Relaxed surfaces of Sr3Fe4ThSn12 (Pm-3n)

Miller indices refer to the conventional cell with roughly a = 9.8 Å. A slab's termination, or an adsorbate's site, needn't be the most stable one. Unless it was free, the lattice is the bulk crystal's, which may come from another functional.

A (110) slab (16 Fe, 48 Sn, 12 Sr and 4 Th atoms, net moment 1.2 μB), relaxed in r2SCAN with the first 34 atoms held:
80
Lattice="9.8754 0 0 0 13.9159 0 0 0 29.5359" pbc="T T F"
Sn 0 10.232 12.341
Sn 4.938 10.642 12.341
Sn 3.051 8.05 12.381
Sn 6.825 8.05 12.381
Sn 1.887 12.824 12.381
Sn 7.988 12.824 12.381
Sr 0 1.759 13.048
Sr 4.938 5.199 13.048
Sn 3.375 2.139 13.428
Sn 6.501 2.139 13.428
Sn 1.563 4.819 13.428
Sn 8.312 4.819 13.428
Sn 0 8.01 14.563
Sn 4.938 12.863 14.563
Fe 2.469 6.966 14.768
Fe 7.407 6.966 14.768
Sr 2.469 10.437 14.768
Sr 7.407 10.437 14.768
Fe 2.469 13.908 14.768
Fe 7.407 13.908 14.768
Sn 4.938 8.01 14.973
Sn 0 12.863 14.973
Sn 1.563 2.139 16.108
Sn 8.312 2.139 16.108
Sn 3.375 4.819 16.108
Sn 6.501 4.819 16.108
Sr 4.938 1.759 16.488
Sr 0 5.199 16.488
Sn 1.887 8.05 17.155
Sn 7.988 8.05 17.155
Sn 4.938 10.232 17.194
Sn 0 10.642 17.194
Sn 3.051 12.824 17.155
Sn 6.825 12.824 17.155
Sr 2.469 3.479 7.855
Sn 6.485 0.274 8.062
Sn 8.328 6.684 8.062
Fe 4.037 0.621 9.066
Fe 0.9 6.337 9.066
Sn 1.593 9.068 9.129
Sn 8.468 9.382 9.094
Sn 6.345 11.492 9.094
Sn 3.345 11.805 9.129
Sr 4.999 8.46 9.364
Sr 9.814 12.414 9.364
Sn 4.982 2.971 10.098
Sn 9.831 3.987 10.098
Sn 1.706 1.196 10.167
Sn 8.182 1.272 10.193
Sn 6.631 5.686 10.193
Sn 3.231 5.762 10.167
Fe 2.469 3.479 11.312
Fe 7.407 3.479 11.297
Fe 2.469 10.437 11.32
Th 9.849 7.076 11.399
Fe 7.407 10.437 11.355
Th 4.964 13.798 11.399
Th 4.911 7.076 18.137
Th 0.027 13.798 18.137
Fe 2.469 3.479 18.239
Fe 7.407 3.479 18.224
Fe 2.469 10.437 18.181
Fe 7.407 10.437 18.216
Sn 3.244 1.272 19.343
Sn 1.694 5.686 19.343
Sn 6.644 1.196 19.368
Sn 0.044 2.971 19.438
Sn 4.893 3.987 19.438
Sn 8.169 5.762 19.368
Sr 0.061 8.46 20.171
Sr 4.876 12.414 20.171
Sn 6.531 9.068 20.407
Sn 3.531 9.382 20.442
Sn 1.407 11.492 20.442
Sn 8.283 11.805 20.407
Fe 8.975 0.621 20.47
Fe 5.838 6.337 20.47
Sn 1.548 0.274 21.474
Sn 3.39 6.684 21.474
Sr 7.407 3.479 21.681

A (110) slab (16 Fe, 48 Sn, 12 Sr and 4 Th atoms, net moment 3.8 μB), relaxed in r2SCAN with the first 34 atoms held:
80
Lattice="9.8754 0 0 0 13.9159 0 0 0 28.4014" pbc="T T F"
Th 4.938 0 11.494
Fe 2.469 3.479 11.486
Fe 7.407 3.479 11.486
Th 0 6.958 11.494
Fe 2.469 10.437 11.502
Fe 7.407 10.437 11.502
Sn 0 10.232 12.547
Sn 4.938 10.642 12.547
Sn 3.051 8.05 12.586
Sn 6.825 8.05 12.586
Sn 1.887 12.824 12.586
Sn 7.988 12.824 12.586
Sr 0 1.759 13.253
Sr 4.938 5.199 13.253
Sn 3.375 2.139 13.633
Sn 6.501 2.139 13.633
Sn 1.563 4.819 13.633
Sn 8.312 4.819 13.633
Sn 0 8.01 14.768
Sn 4.938 12.863 14.768
Fe 2.469 6.966 14.973
Fe 7.407 6.966 14.973
Sr 2.469 10.437 14.973
Sr 7.407 10.437 14.973
Fe 2.469 13.908 14.973
Fe 7.407 13.908 14.973
Sn 4.938 8.01 15.178
Sn 0 12.863 15.178
Sn 1.563 2.139 16.313
Sn 8.312 2.139 16.313
Sn 3.375 4.819 16.313
Sn 6.501 4.819 16.313
Sr 4.938 1.759 16.693
Sr 0 5.199 16.693
Sn 0 0.998 7.69
Sn 4.938 5.96 7.69
Sr 2.469 3.479 7.795
Sr 7.407 3.479 7.795
Sn 4.938 1.024 8.137
Sn 0 5.934 8.137
Fe 2.501 0.057 8.22
Fe 7.375 0.057 8.22
Fe 2.437 6.901 8.22
Fe 7.439 6.901 8.22
Sn 1.533 9.155 9.275
Sn 8.342 9.155 9.275
Sn 3.404 11.719 9.275
Sn 6.471 11.719 9.275
Sr 4.938 8.656 9.676
Sr 0 12.217 9.676
Sn 4.938 3.13 10.327
Sn 0 3.827 10.327
Sn 1.777 1.214 10.428
Sn 8.098 1.214 10.428
Sn 3.161 5.744 10.428
Sn 6.715 5.744 10.428
Sn 1.852 7.96 17.441
Sn 8.023 7.96 17.441
Sn 3.085 12.914 17.441
Sn 6.79 12.914 17.441
Sn 4.938 10.334 17.518
Sn 0 10.54 17.518
Th 4.938 7.056 18.327
Fe 2.469 10.437 18.327
Fe 7.407 10.437 18.327
Th 0 13.818 18.327
Fe 2.469 3.479 18.438
Fe 7.407 3.479 18.438
Sn 0 3.076 19.463
Sn 4.938 3.882 19.463
Sn 3.225 1.32 19.726
Sn 6.651 1.32 19.726
Sn 1.713 5.638 19.726
Sn 8.162 5.638 19.726
Sr 0 8.378 20.484
Sn 3.428 9.275 20.535
Sn 6.448 9.275 20.535
Sn 1.51 11.599 20.535
Sn 8.365 11.599 20.535
Sr 4.938 12.495 20.484
